Relaxed point defects in CrMg11Zn4S16 (I4/mmm)

Each is one defect in a periodic cell, named by the atoms that it adds and removes. Nearby atoms may have rearranged, and its site needn't be the most stable one. Unless it was free, the lattice is the bulk crystal's, which may come from another functional.

One interstitial H atom (CrHMg11S16Zn4, net moment 4 μB), relaxed in r2SCAN with the lattice free:
33
Lattice="-5.2759 5.1539 -5.1504 0.0104 10.3182 -10.3008 10.5518 -10.3077 0.0001" pbc="T T T"
S 5.279 5.142 -12.951
S 2.647 7.719 -12.867
S -2.629 12.873 -12.89
Mg 5.291 2.561 -12.847
S 0.003 10.296 -12.806
S 5.267 2.579 -10.303
S 2.641 5.134 -10.303
Mg 5.253 5.083 -10.303
Zn 2.519 7.738 -10.303
S 0.078 7.786 -10.303
Zn -2.241 7.906 -10.303
S -2.735 10.318 -10.303
Mg 5.291 2.561 -7.759
S -0.003 5.136 -7.765
Mg 5.257 -2.597 -7.676
S 5.273 -0.018 -7.691
Mg 7.905 -0.009 -7.734
S 2.638 2.564 -7.713
Mg 2.629 5.145 -7.722
S -2.638 7.718 -7.743
Mg 10.539 -5.128 -5.153
S 5.279 -2.673 -5.153
Zn 2.634 -2.551 -5.153
Zn 7.939 -2.608 -5.153
S 2.618 -0.06 -5.153
Mg 5.269 -0.063 -5.153
H 1.281 2.393 -5.153
S -0.144 2.521 -5.153
S -2.547 5.131 -5.153
Cr -5.248 5.156 -5.153
Mg 7.913 -5.165 -2.581
Mg 5.257 -2.597 -2.63
Mg 2.638 -0.011 -2.575
